Relaxed structures from a DFT study of these cases:
- H2 adsorbed on Cu2O(100) with 5.6 bridging OH per nm² (a model of copper's native oxide), carrying the product of O-H* + RuO4 → O-RuO3(OH)*
- the reaction RuO3(OH)* + H2 → (RuO3(OH)·H2)* (with its H-H bond parted) on Cu2O(100) with 5.6 bridging OH per nm² (a model of copper's native oxide), carrying the product of O-H* + RuO4 → O-RuO3(OH)*
- the reaction RuO3(OH)* + H2 → RuHO3* + H2O on Cu2O(100) with 5.6 bridging OH per nm² (a model of copper's native oxide), carrying the product of O-H* + RuO4 → O-RuO3(OH)*
- the reaction RuO3(OH)* + H2 → RuHO2(OH)2* on Cu2O(100) with 5.6 bridging OH per nm² (a model of copper's native oxide), carrying the product of O-H* + RuO4 → O-RuO3(OH)*

They can include metastable forms and reference structures, such as a clean host or a free molecule. Learned potentials proposed many of the starting structures, and made any amorphous part.

A slab (Cu64H16O44Ru), relaxed in r2SCAN+rVV10 with the first 56 atoms held:
125
Lattice="11.9648 0 0 0 11.9648 0 0 0 27.5" pbc="T T F"
H 2.984 0.804 6.008
H 8.967 0.816 6.012
H 5.975 3.802 6.002
H 11.955 3.81 6.005
H 2.991 6.791 6.003
H 8.97 6.787 6
H 5.982 9.79 6.003
H 11.963 9.783 6.015
O 5.976 2.989 6.521
O 11.957 2.994 6.521
O 2.989 5.976 6.522
O 8.971 5.975 6.521
O 5.98 8.975 6.521
O 11.962 8.967 6.53
O 2.984 11.954 6.526
O 8.966 11.963 6.525
Cu 1.565 0.014 7.71
Cu 4.402 0.014 7.711
Cu 7.549 0.019 7.711
Cu 10.384 0.017 7.71
Cu 1.411 3.013 7.706
Cu 4.558 3.011 7.706
Cu 7.394 3.013 7.707
Cu 10.54 3.014 7.707
Cu 1.57 6.001 7.706
Cu 4.406 5.999 7.708
Cu 7.552 5.999 7.706
Cu 10.388 6.001 7.708
Cu 1.416 8.988 7.714
Cu 4.563 8.997 7.706
Cu 7.397 8.995 7.708
Cu 10.542 8.988 7.713
O 5.975 0.001 8.656
O 2.984 2.989 8.651
O 8.967 2.991 8.653
O 5.98 5.982 8.652
O 11.962 5.983 8.652
O 2.992 8.972 8.655
O 8.968 8.971 8.656
O 11.957 11.963 8.655
Cu 2.983 1.487 9.713
Cu 5.978 1.505 9.71
Cu 8.969 1.488 9.714
Cu 11.959 1.503 9.708
Cu 2.985 4.491 9.708
Cu 5.98 4.481 9.716
Cu 8.97 4.493 9.71
Cu 11.96 4.482 9.714
Cu 2.989 7.469 9.715
Cu 5.978 7.486 9.708
Cu 8.969 7.469 9.718
Cu 11.961 7.485 9.71
Cu 2.986 10.476 9.71
Cu 5.977 10.463 9.717
Cu 8.969 10.476 9.71
Cu 11.958 10.46 9.715
O 6.017 2.989 10.793
O 11.948 2.99 10.785
O 2.954 5.978 10.789
O 8.943 5.978 10.786
O 0.026 8.971 10.8
O 5.955 8.97 10.785
O 3 11.96 10.78
O 8.963 11.962 10.806
Cu 1.501 0 11.826
Cu 4.512 2.985 11.848
Cu 7.479 9 11.812
Cu 10.463 8.982 11.82
Cu 10.483 11.96 11.842
Cu 10.477 2.935 11.884
Cu 1.481 2.985 11.852
Cu 7.501 2.97 11.883
Cu 1.461 5.939 11.861
Cu 4.443 5.966 11.863
Cu 7.457 5.993 11.874
Cu 10.408 5.989 11.893
Cu 4.484 8.926 11.881
Cu 1.491 8.951 11.914
Cu 4.484 11.945 11.852
Cu 7.475 11.92 11.895
O 2.998 2.99 12.891
O 5.941 5.943 12.918
O 11.925 5.934 12.922
O 8.969 9.034 12.86
O 5.952 11.944 12.938
O 0.026 11.951 12.896
O 8.996 2.911 12.964
O 3.003 8.879 12.961
Cu 2.974 1.421 13.838
Cu 0.034 1.558 13.843
Cu 8.754 7.441 13.843
Cu 8.608 1.412 13.942
Cu 5.847 1.559 13.888
Cu 5.878 4.39 13.892
Cu 11.936 4.375 13.886
Cu 2.975 4.522 13.901
Cu 8.869 4.49 13.892
Cu 2.967 7.32 13.937
Cu 0.19 7.483 13.879
Cu 5.987 7.504 13.88
Cu 0.272 10.392 13.911
Cu 6.013 10.37 13.882
Cu 2.909 10.458 13.875
Cu 8.649 10.509 14.011
O 10.523 10.566 14.807
O 8.61 5.946 14.948
O 11.867 2.948 15.048
O 0.324 8.881 15.032
O 6.036 8.936 15.035
O 2.833 11.936 14.971
O 8.152 0.035 15.073
O 5.715 2.978 15.073
O 2.884 5.903 15.121
H 6.898 8.914 15.492
O 8.877 8.873 15.533
H 9.307 6.142 15.605
H 3.531 11.913 15.636
H 0.651 2.955 15.656
H 6.459 2.968 15.688
H 3.653 5.899 15.704
H 8.767 0.001 15.819
Ru 10.601 9.171 16.053
H 11.595 6.973 16.312
O 10.664 7.244 16.301
O 10.744 9.833 17.565

A slab (Cu64H18O44Ru, net moment 2 μB), relaxed in r2SCAN+rVV10 with the first 56 atoms held:
127
Lattice="11.9648 0 0 0 11.9648 0 0 0 27.5" pbc="T T F"
H 2.984 0.804 6.008
H 8.967 0.816 6.012
H 5.975 3.802 6.002
H 11.955 3.81 6.005
H 2.991 6.791 6.003
H 8.97 6.787 6
H 5.982 9.79 6.003
H 11.963 9.783 6.015
O 5.976 2.989 6.521
O 11.957 2.994 6.521
O 2.989 5.976 6.522
O 8.971 5.975 6.521
O 5.98 8.975 6.521
O 11.962 8.967 6.53
O 2.984 11.954 6.526
O 8.966 11.963 6.525
Cu 1.565 0.014 7.71
Cu 4.402 0.014 7.711
Cu 7.549 0.019 7.711
Cu 10.384 0.017 7.71
Cu 1.411 3.013 7.706
Cu 4.558 3.011 7.706
Cu 7.394 3.013 7.707
Cu 10.54 3.014 7.707
Cu 1.57 6.001 7.706
Cu 4.406 5.999 7.708
Cu 7.552 5.999 7.706
Cu 10.388 6.001 7.708
Cu 1.416 8.988 7.714
Cu 4.563 8.997 7.706
Cu 7.397 8.995 7.708
Cu 10.542 8.988 7.713
O 5.975 0.001 8.656
O 2.984 2.989 8.651
O 8.967 2.991 8.653
O 5.98 5.982 8.652
O 11.962 5.983 8.652
O 2.992 8.972 8.655
O 8.968 8.971 8.656
O 11.957 11.963 8.655
Cu 2.983 1.487 9.713
Cu 5.978 1.505 9.71
Cu 8.969 1.488 9.714
Cu 11.959 1.503 9.708
Cu 2.985 4.491 9.708
Cu 5.98 4.481 9.716
Cu 8.97 4.493 9.71
Cu 11.96 4.482 9.714
Cu 2.989 7.469 9.715
Cu 5.978 7.486 9.708
Cu 8.969 7.469 9.718
Cu 11.961 7.485 9.71
Cu 2.986 10.476 9.71
Cu 5.977 10.463 9.717
Cu 8.969 10.476 9.71
Cu 11.958 10.46 9.715
O 5.788 8.969 10.738
O 9.009 0.003 10.805
O 5.934 2.991 10.789
O 11.96 2.98 10.786
O 3.086 5.981 10.77
O 9.104 5.983 10.802
O 11.853 8.971 10.821
O 2.978 11.959 10.789
Cu 7.441 2.992 11.836
Cu 1.625 5.789 11.841
Cu 4.573 5.964 11.84
Cu 7.57 5.99 11.813
Cu 4.344 8.951 11.842
Cu 7.266 9.11 11.771
Cu 1.499 0.032 11.874
Cu 4.473 0.041 11.851
Cu 7.501 0.044 11.867
Cu 1.474 2.959 11.88
Cu 4.454 2.985 11.883
Cu 10.464 2.975 11.859
Cu 10.627 5.811 11.861
Cu 1.392 8.928 11.885
Cu 10.304 9.072 11.885
Cu 10.503 11.951 11.891
O 5.973 0.103 12.906
O 8.944 2.983 12.891
O 0.184 5.641 12.918
O 6.074 5.971 12.889
O 2.904 8.907 12.948
O 8.686 9.224 12.852
O 0.039 0.029 12.972
O 2.961 2.981 12.96
O 10.662 7.83 13.544
Cu 8.809 4.573 13.806
Cu 5.966 7.562 13.807
Cu 8.619 7.566 13.784
Cu 5.897 10.499 13.848
Cu 3.041 1.42 13.904
Cu 8.741 1.503 13.947
Cu 5.92 1.644 13.909
Cu 11.722 1.554 13.946
Cu 5.997 4.411 13.871
Cu 3.208 4.519 13.923
Cu 0.593 7.201 13.922
Cu 3.13 7.36 13.918
Cu 0.376 10.427 13.943
Cu 2.944 10.484 13.887
Cu 11.728 4.238 14.008
Cu 8.744 10.713 13.958
O 10.511 10.329 14.738
O 8.639 6.038 14.896
O 0.69 8.847 14.912
O 5.763 9.017 14.939
O 2.97 11.934 15.032
O 5.852 3.043 15.114
O 3.293 5.943 15.088
O 8.448 0.158 15.164
O 11.328 2.868 15.184
Ru 10.732 8.555 15.327
H 9.507 6.104 15.361
H 4.133 5.97 15.564
O 11.319 6.517 15.633
H 6.443 9.008 15.625
H 3.73 11.896 15.625
H 6.626 3.027 15.691
H 9.197 0.094 15.774
H 11.948 2.861 15.923
H 6.617 6.27 16.439
H 11.646 6.43 16.535
O 9.9 8.395 16.784
H 6.073 6.424 16.93

A slab (Cu64H18O44Ru), relaxed in r2SCAN+rVV10 with the first 56 atoms held:
127
Lattice="11.9648 0 0 0 11.9648 0 0 0 27.5" pbc="T T F"
H 2.984 0.804 6.008
H 8.967 0.816 6.012
H 5.975 3.802 6.002
H 11.955 3.81 6.005
H 2.991 6.791 6.003
H 8.97 6.787 6
H 5.982 9.79 6.003
H 11.963 9.783 6.015
O 5.976 2.989 6.521
O 11.957 2.994 6.521
O 2.989 5.976 6.522
O 8.971 5.975 6.521
O 5.98 8.975 6.521
O 11.962 8.967 6.53
O 2.984 11.954 6.526
O 8.966 11.963 6.525
Cu 1.565 0.014 7.71
Cu 4.402 0.014 7.711
Cu 7.549 0.019 7.711
Cu 10.384 0.017 7.71
Cu 1.411 3.013 7.706
Cu 4.558 3.011 7.706
Cu 7.394 3.013 7.707
Cu 10.54 3.014 7.707
Cu 1.57 6.001 7.706
Cu 4.406 5.999 7.708
Cu 7.552 5.999 7.706
Cu 10.388 6.001 7.708
Cu 1.416 8.988 7.714
Cu 4.563 8.997 7.706
Cu 7.397 8.995 7.708
Cu 10.542 8.988 7.713
O 5.975 0.001 8.656
O 2.984 2.989 8.651
O 8.967 2.991 8.653
O 5.98 5.982 8.652
O 11.962 5.983 8.652
O 2.992 8.972 8.655
O 8.968 8.971 8.656
O 11.957 11.963 8.655
Cu 2.983 1.487 9.713
Cu 5.978 1.505 9.71
Cu 8.969 1.488 9.714
Cu 11.959 1.503 9.708
Cu 2.985 4.491 9.708
Cu 5.98 4.481 9.716
Cu 8.97 4.493 9.71
Cu 11.96 4.482 9.714
Cu 2.989 7.469 9.715
Cu 5.978 7.486 9.708
Cu 8.969 7.469 9.718
Cu 11.961 7.485 9.71
Cu 2.986 10.476 9.71
Cu 5.977 10.463 9.717
Cu 8.969 10.476 9.71
Cu 11.958 10.46 9.715
O 6.014 2.989 10.793
O 11.951 2.99 10.785
O 2.952 5.978 10.788
O 8.942 5.978 10.786
O 0.028 8.971 10.8
O 5.956 8.971 10.785
O 2.998 11.96 10.781
O 8.962 11.962 10.806
Cu 7.479 8.996 11.814
Cu 10.463 8.979 11.817
Cu 1.5 11.959 11.83
Cu 10.481 11.961 11.843
Cu 10.479 2.935 11.882
Cu 1.483 2.982 11.854
Cu 4.512 2.983 11.852
Cu 7.498 2.973 11.883
Cu 1.459 5.935 11.86
Cu 4.441 5.966 11.861
Cu 7.455 5.993 11.872
Cu 10.406 5.989 11.894
Cu 4.487 8.926 11.883
Cu 1.492 8.952 11.915
Cu 4.482 11.942 11.852
Cu 7.473 11.917 11.894
O 2.999 2.983 12.895
O 5.939 5.944 12.915
O 11.924 5.93 12.922
O 8.971 9.03 12.86
O 0.024 11.944 12.898
O 5.951 11.938 12.938
O 8.997 2.912 12.959
O 3.004 8.882 12.962
Cu 2.978 1.416 13.845
Cu 0.028 1.551 13.845
Cu 8.752 7.437 13.842
Cu 8.618 1.411 13.936
Cu 5.856 1.555 13.888
Cu 5.893 4.382 13.879
Cu 11.932 4.369 13.885
Cu 2.979 4.517 13.902
Cu 8.863 4.489 13.889
Cu 2.966 7.32 13.934
Cu 0.198 7.478 13.878
Cu 5.999 7.513 13.867
Cu 0.274 10.385 13.911
Cu 6.02 10.368 13.887
Cu 2.912 10.459 13.878
Cu 8.656 10.507 14.009
O 10.528 10.553 14.809
O 8.606 5.943 14.948
O 11.861 2.942 15.048
O 0.333 8.874 15.033
O 6.055 8.934 15.04
O 2.838 11.933 14.98
O 8.168 0.034 15.071
O 5.744 2.976 15.072
O 2.885 5.902 15.114
H 6.926 8.912 15.483
O 8.88 8.859 15.531
H 9.308 6.136 15.602
H 3.539 11.909 15.642
H 0.645 2.95 15.656
H 6.503 2.965 15.667
H 3.653 5.904 15.698
H 8.789 0 15.812
Ru 10.605 9.156 16.051
H 11.599 6.957 16.308
O 10.669 7.228 16.292
H 5.498 6.524 16.673
H 5.49 5.794 16.828
O 10.747 9.813 17.565

A slab (Cu64H18O44Ru), relaxed in r2SCAN+rVV10 with the first 56 atoms held:
127
Lattice="11.9648 0 0 0 11.9648 0 0 0 27.5" pbc="T T F"
H 2.984 0.804 6.008
H 8.967 0.816 6.012
H 5.975 3.802 6.002
H 11.955 3.81 6.005
H 2.991 6.791 6.003
H 8.97 6.787 6
H 5.982 9.79 6.003
H 11.963 9.783 6.015
O 5.976 2.989 6.521
O 11.957 2.994 6.521
O 2.989 5.976 6.522
O 8.971 5.975 6.521
O 5.98 8.975 6.521
O 11.962 8.967 6.53
O 2.984 11.954 6.526
O 8.966 11.963 6.525
Cu 1.565 0.014 7.71
Cu 4.402 0.014 7.711
Cu 7.549 0.019 7.711
Cu 10.384 0.017 7.71
Cu 1.411 3.013 7.706
Cu 4.558 3.011 7.706
Cu 7.394 3.013 7.707
Cu 10.54 3.014 7.707
Cu 1.57 6.001 7.706
Cu 4.406 5.999 7.708
Cu 7.552 5.999 7.706
Cu 10.388 6.001 7.708
Cu 1.416 8.988 7.714
Cu 4.563 8.997 7.706
Cu 7.397 8.995 7.708
Cu 10.542 8.988 7.713
O 5.975 0.001 8.656
O 2.984 2.989 8.651
O 8.967 2.991 8.653
O 5.98 5.982 8.652
O 11.962 5.983 8.652
O 2.992 8.972 8.655
O 8.968 8.971 8.656
O 11.957 11.963 8.655
Cu 2.983 1.487 9.713
Cu 5.978 1.505 9.71
Cu 8.969 1.488 9.714
Cu 11.959 1.503 9.708
Cu 2.985 4.491 9.708
Cu 5.98 4.481 9.716
Cu 8.97 4.493 9.71
Cu 11.96 4.482 9.714
Cu 2.989 7.469 9.715
Cu 5.978 7.486 9.708
Cu 8.969 7.469 9.718
Cu 11.961 7.485 9.71
Cu 2.986 10.476 9.71
Cu 5.977 10.463 9.717
Cu 8.969 10.476 9.71
Cu 11.958 10.46 9.715
O 6.023 2.989 10.793
O 11.949 2.99 10.785
O 2.948 5.978 10.788
O 8.944 5.978 10.786
O 0.026 8.971 10.8
O 5.952 8.971 10.784
O 3.003 11.96 10.779
O 8.961 11.962 10.807
Cu 1.485 2.983 11.848
Cu 4.517 2.983 11.847
Cu 7.475 9.002 11.812
Cu 10.461 8.986 11.818
Cu 1.503 11.958 11.825
Cu 10.483 11.956 11.841
Cu 10.481 2.934 11.888
Cu 7.507 2.971 11.885
Cu 1.456 5.939 11.863
Cu 4.438 5.966 11.86
Cu 7.454 5.994 11.868
Cu 10.407 5.989 11.896
Cu 1.489 8.95 11.917
Cu 4.481 8.926 11.881
Cu 4.486 11.945 11.852
Cu 7.475 11.92 11.897
O 3.003 2.984 12.887
O 5.938 5.945 12.912
O 11.922 5.935 12.927
O 8.967 9.041 12.858
O 0.027 11.94 12.893
O 5.952 11.944 12.94
O 9.002 2.911 12.968
O 3.001 8.878 12.964
Cu 2.978 1.417 13.838
Cu 0.054 1.547 13.838
Cu 8.742 7.45 13.836
Cu 8.609 1.414 13.946
Cu 5.85 1.56 13.89
Cu 5.884 4.392 13.888
Cu 11.962 4.37 13.882
Cu 2.98 4.517 13.897
Cu 8.847 4.493 13.885
Cu 2.968 7.317 13.937
Cu 0.191 7.48 13.888
Cu 5.982 7.505 13.877
Cu 0.271 10.384 13.914
Cu 6.008 10.37 13.885
Cu 2.909 10.456 13.877
Cu 8.643 10.513 14.013
O 10.52 10.562 14.803
O 8.578 5.954 14.933
O 11.912 2.939 15.042
O 0.318 8.877 15.043
O 6.028 8.935 15.035
O 2.837 11.934 14.974
O 8.147 0.038 15.076
O 5.722 2.982 15.071
O 2.89 5.897 15.117
H 6.891 8.912 15.493
O 8.86 8.885 15.534
H 0.706 2.945 15.639
H 9.27 6.137 15.599
H 3.536 11.91 15.638
H 6.467 2.973 15.684
H 3.659 5.894 15.7
H 8.758 0.002 15.825
Ru 10.588 9.171 16.052
H 11.563 6.965 16.315
O 10.636 7.245 16.297
H 10.234 3.91 16.797
H 9.961 4.354 17.331
O 10.73 9.836 17.562

A slab (Cu64H16O44Ru, net moment 2 μB), relaxed in r2SCAN+rVV10 with the first 56 atoms held:
125
Lattice="11.9648 0 0 0 11.9648 0 0 0 27.5" pbc="T T F"
H 2.984 0.804 6.008
H 8.967 0.816 6.012
H 5.975 3.802 6.002
H 11.955 3.81 6.005
H 2.991 6.791 6.003
H 8.97 6.787 6
H 5.982 9.79 6.003
H 11.963 9.783 6.015
O 5.976 2.989 6.521
O 11.957 2.994 6.521
O 2.989 5.976 6.522
O 8.971 5.975 6.521
O 5.98 8.975 6.521
O 11.962 8.967 6.53
O 2.984 11.954 6.526
O 8.966 11.963 6.525
Cu 1.565 0.014 7.71
Cu 4.402 0.014 7.711
Cu 7.549 0.019 7.711
Cu 10.384 0.017 7.71
Cu 1.411 3.013 7.706
Cu 4.558 3.011 7.706
Cu 7.394 3.013 7.707
Cu 10.54 3.014 7.707
Cu 1.57 6.001 7.706
Cu 4.406 5.999 7.708
Cu 7.552 5.999 7.706
Cu 10.388 6.001 7.708
Cu 1.416 8.988 7.714
Cu 4.563 8.997 7.706
Cu 7.397 8.995 7.708
Cu 10.542 8.988 7.713
O 5.975 0.001 8.656
O 2.984 2.989 8.651
O 8.967 2.991 8.653
O 5.98 5.982 8.652
O 11.962 5.983 8.652
O 2.992 8.972 8.655
O 8.968 8.971 8.656
O 11.957 11.963 8.655
Cu 2.983 1.487 9.713
Cu 5.978 1.505 9.71
Cu 8.969 1.488 9.714
Cu 11.959 1.503 9.708
Cu 2.985 4.491 9.708
Cu 5.98 4.481 9.716
Cu 8.97 4.493 9.71
Cu 11.96 4.482 9.714
Cu 2.989 7.469 9.715
Cu 5.978 7.486 9.708
Cu 8.969 7.469 9.718
Cu 11.961 7.485 9.71
Cu 2.986 10.476 9.71
Cu 5.977 10.463 9.717
Cu 8.969 10.476 9.71
Cu 11.958 10.46 9.715
O 5.792 8.969 10.738
O 9.003 0.003 10.805
O 5.941 2.991 10.789
O 11.96 2.98 10.786
O 3.09 5.981 10.769
O 9.097 5.983 10.803
O 11.857 8.971 10.821
O 2.979 11.959 10.789
Cu 7.447 2.992 11.839
Cu 1.626 5.788 11.835
Cu 4.574 5.966 11.844
Cu 7.565 5.993 11.82
Cu 4.349 8.953 11.844
Cu 7.27 9.108 11.771
Cu 1.498 0.031 11.872
Cu 4.472 0.039 11.854
Cu 7.495 0.043 11.87
Cu 1.474 2.956 11.881
Cu 4.46 2.983 11.881
Cu 10.467 2.977 11.861
Cu 10.622 5.811 11.858
Cu 1.396 8.932 11.886
Cu 10.309 9.073 11.887
Cu 10.497 11.95 11.889
O 5.969 0.101 12.912
O 8.948 2.985 12.895
O 0.183 5.638 12.908
O 6.07 5.976 12.898
O 2.91 8.911 12.948
O 8.688 9.223 12.853
O 0.034 0.028 12.967
O 2.966 2.977 12.955
O 10.666 7.826 13.533
Cu 8.807 4.576 13.807
Cu 5.974 7.558 13.828
Cu 8.621 7.569 13.789
Cu 3.036 1.419 13.905
Cu 8.744 1.505 13.949
Cu 5.921 1.646 13.91
Cu 11.748 1.556 13.945
Cu 5.997 4.42 13.885
Cu 3.195 4.516 13.921
Cu 0.59 7.201 13.91
Cu 3.122 7.363 13.918
Cu 0.375 10.426 13.936
Cu 2.947 10.487 13.888
Cu 5.905 10.494 13.853
Cu 11.753 4.238 14.011
Cu 8.745 10.714 13.957
O 10.511 10.323 14.732
O 8.633 6.04 14.896
O 0.689 8.845 14.902
O 5.789 9.016 14.955
O 2.967 11.935 15.035
O 5.859 3.044 15.118
O 3.256 5.941 15.086
O 8.455 0.158 15.164
O 11.376 2.867 15.193
Ru 10.732 8.549 15.321
H 9.496 6.101 15.368
H 4.081 5.966 15.587
O 11.326 6.514 15.623
H 6.486 9.018 15.624
H 3.726 11.901 15.629
H 6.637 3.025 15.688
H 9.206 0.093 15.771
H 0.047 2.859 15.919
H 11.664 6.429 16.522
O 9.91 8.389 16.783

A slab (Cu64H16O43Ru), relaxed in r2SCAN+rVV10 with the first 56 atoms held:
124
Lattice="11.9648 0 0 0 11.9648 0 0 0 27.5" pbc="T T F"
H 2.984 0.804 6.008
H 8.967 0.816 6.012
H 5.975 3.802 6.002
H 11.955 3.81 6.005
H 2.991 6.791 6.003
H 8.97 6.787 6
H 5.982 9.79 6.003
H 11.963 9.783 6.015
O 5.976 2.989 6.521
O 11.957 2.994 6.521
O 2.989 5.976 6.522
O 8.971 5.975 6.521
O 5.98 8.975 6.521
O 11.962 8.967 6.53
O 2.984 11.954 6.526
O 8.966 11.963 6.525
Cu 1.565 0.014 7.71
Cu 4.402 0.014 7.711
Cu 7.549 0.019 7.711
Cu 10.384 0.017 7.71
Cu 1.411 3.013 7.706
Cu 4.558 3.011 7.706
Cu 7.394 3.013 7.707
Cu 10.54 3.014 7.707
Cu 1.57 6.001 7.706
Cu 4.406 5.999 7.708
Cu 7.552 5.999 7.706
Cu 10.388 6.001 7.708
Cu 1.416 8.988 7.714
Cu 4.563 8.997 7.706
Cu 7.397 8.995 7.708
Cu 10.542 8.988 7.713
O 5.975 0.001 8.656
O 2.984 2.989 8.651
O 8.967 2.991 8.653
O 5.98 5.982 8.652
O 11.962 5.983 8.652
O 2.992 8.972 8.655
O 8.968 8.971 8.656
O 11.957 11.963 8.655
Cu 2.983 1.487 9.713
Cu 5.978 1.505 9.71
Cu 8.969 1.488 9.714
Cu 11.959 1.503 9.708
Cu 2.985 4.491 9.708
Cu 5.98 4.481 9.716
Cu 8.97 4.493 9.71
Cu 11.96 4.482 9.714
Cu 2.989 7.469 9.715
Cu 5.978 7.486 9.708
Cu 8.969 7.469 9.718
Cu 11.961 7.485 9.71
Cu 2.986 10.476 9.71
Cu 5.977 10.463 9.717
Cu 8.969 10.476 9.71
Cu 11.958 10.46 9.715
O 5.997 2.99 10.79
O 11.95 2.99 10.784
O 2.954 5.979 10.784
O 8.963 5.978 10.797
O 6.053 8.97 10.78
O 11.938 8.97 10.808
O 2.952 11.96 10.785
O 8.962 11.962 10.795
Cu 1.456 0.027 11.85
Cu 4.45 0.002 11.842
Cu 4.494 2.986 11.848
Cu 1.458 5.944 11.848
Cu 4.452 5.969 11.841
Cu 4.543 8.968 11.811
Cu 10.444 0.015 11.877
Cu 1.475 2.986 11.864
Cu 7.491 2.986 11.864
Cu 10.48 2.985 11.884
Cu 7.467 5.977 11.869
Cu 10.446 5.956 11.877
Cu 1.485 8.968 11.867
Cu 7.527 8.968 11.878
Cu 10.422 8.968 11.857
Cu 7.466 11.959 11.868
O 3.047 8.967 12.848
O 5.944 0.046 12.902
O 11.942 0.05 12.931
O 2.991 2.984 12.905
O 8.986 2.984 12.944
O 5.944 5.924 12.903
O 11.945 5.921 12.93
O 8.976 8.967 12.989
Cu 5.989 7.503 13.835
Cu 5.989 10.433 13.835
Cu 2.986 1.427 13.871
Cu 8.643 1.466 13.911
Cu 0.021 1.606 13.892
Cu 5.829 1.591 13.897
Cu 0.021 4.365 13.893
Cu 5.829 4.38 13.898
Cu 2.986 4.543 13.871
Cu 8.644 4.502 13.91
Cu 8.732 7.343 13.93
Cu 2.936 7.444 13.871
Cu 0.339 7.488 13.882
Cu 0.339 10.448 13.882
Cu 2.935 10.49 13.872
Cu 8.73 10.591 13.93
O 0.827 8.968 14.828
O 10.57 7.466 14.851
O 10.568 10.465 14.85
O 8.263 0.074 15.049
O 8.266 5.895 15.048
O 2.871 5.986 15.005
O 5.919 8.968 14.955
O 2.87 11.948 15.006
O 5.656 2.985 15.103
O 11.886 2.985 15.107
H 6.662 8.968 15.572
H 8.935 0.04 15.745
H 0.682 2.985 15.701
H 6.396 2.985 15.722
H 8.94 5.93 15.742
H 3.579 6.01 15.659
H 3.577 11.924 15.661
Ru 10.688 8.966 15.885
H 9.127 8.965 16.256
O 11.22 8.966 17.491

A slab (Cu64H16O43Ru), relaxed in r2SCAN+rVV10 with the first 56 atoms held:
124
Lattice="11.9648 0 0 0 11.9648 0 0 0 27.5" pbc="T T F"
H 2.984 0.804 6.008
H 8.967 0.816 6.012
H 5.975 3.802 6.002
H 11.955 3.81 6.005
H 2.991 6.791 6.003
H 8.97 6.787 6
H -0.001 9.783 6.015
H 5.982 9.79 6.003
O 5.976 2.989 6.521
O 11.957 2.994 6.521
O 2.989 5.976 6.522
O 8.971 5.975 6.521
O 5.98 8.975 6.521
O 11.962 8.967 6.53
O 2.984 11.954 6.526
O 8.966 11.963 6.525
Cu 1.565 0.014 7.71
Cu 4.402 0.014 7.711
Cu 7.549 0.019 7.712
Cu 10.384 0.017 7.71
Cu 1.411 3.013 7.706
Cu 4.558 3.011 7.706
Cu 7.394 3.013 7.707
Cu 10.54 3.014 7.707
Cu 1.57 6.001 7.706
Cu 4.406 5.999 7.708
Cu 7.552 5.999 7.706
Cu 10.388 6.001 7.708
Cu 1.416 8.988 7.714
Cu 4.563 8.997 7.706
Cu 7.397 8.995 7.708
Cu 10.542 8.988 7.713
O 5.975 0.001 8.656
O 2.984 2.988 8.651
O 8.967 2.99 8.653
O 5.98 5.982 8.652
O 11.962 5.983 8.652
O 2.992 8.972 8.655
O 8.968 8.971 8.656
O 11.957 11.963 8.655
Cu 2.983 1.487 9.714
Cu 5.978 1.505 9.71
Cu 8.969 1.488 9.714
Cu 11.958 1.503 9.708
Cu 2.985 4.491 9.708
Cu 5.98 4.481 9.716
Cu 8.97 4.493 9.71
Cu 11.96 4.482 9.714
Cu 2.989 7.469 9.715
Cu 5.978 7.486 9.708
Cu 8.969 7.469 9.718
Cu 11.961 7.485 9.71
Cu 2.986 10.476 9.71
Cu 5.977 10.464 9.717
Cu 8.969 10.476 9.71
Cu 11.958 10.46 9.715
O 5.995 2.99 10.79
O 11.939 2.99 10.783
O 2.976 5.979 10.78
O 8.971 5.979 10.797
O 6.027 8.971 10.79
O 11.909 8.97 10.806
O 2.976 11.959 10.783
O 8.97 11.961 10.795
Cu 1.478 0.042 11.838
Cu 4.473 0.005 11.839
Cu 4.492 2.985 11.85
Cu 1.479 5.928 11.837
Cu 4.473 5.965 11.837
Cu 4.51 8.968 11.822
Cu 10.46 0.032 11.866
Cu 1.469 2.985 11.857
Cu 7.486 2.985 11.867
Cu 10.469 2.985 11.886
Cu 10.462 5.939 11.867
Cu 7.474 5.979 11.866
Cu 1.457 8.968 11.856
Cu 7.503 8.968 11.893
Cu 10.4 8.969 11.861
Cu 7.474 11.957 11.866
O 5.958 0.041 12.909
O 0 0.094 12.911
O 2.983 2.983 12.9
O 0.002 5.878 12.911
O 5.957 5.928 12.907
O 3.001 8.966 12.862
O 8.979 2.982 12.953
O 8.961 8.968 13
Cu 2.968 7.414 13.842
Cu 5.94 7.511 13.836
Cu 5.941 10.423 13.838
Cu 2.967 10.518 13.842
Cu 3.002 1.428 13.868
Cu 8.631 1.458 13.911
Cu 0 1.63 13.904
Cu 5.839 1.592 13.895
Cu 11.962 4.341 13.903
Cu 5.839 4.377 13.894
Cu 3.003 4.539 13.867
Cu 8.63 4.508 13.908
Cu 0.32 7.421 13.904
Cu 0.318 10.514 13.902
Cu 8.706 7.365 13.97
Cu 8.707 10.568 13.975
O 10.56 7.399 14.93
O 0.511 8.968 14.9
O 10.565 10.542 14.935
O 2.922 5.982 15.009
O 5.813 8.966 14.969
O 2.921 11.949 15.01
O 8.245 0.075 15.062
O 5.664 2.985 15.104
O 11.836 2.986 15.144
O 8.244 5.894 15.057
H 3.67 6.005 15.617
H 6.544 8.966 15.601
H 3.671 11.927 15.617
H 8.94 0.043 15.735
H 0.633 2.99 15.736
H 6.411 2.985 15.716
H 8.938 5.926 15.732
H 9.101 8.975 15.739
Ru 10.719 8.969 15.903
O 10.783 8.965 17.563
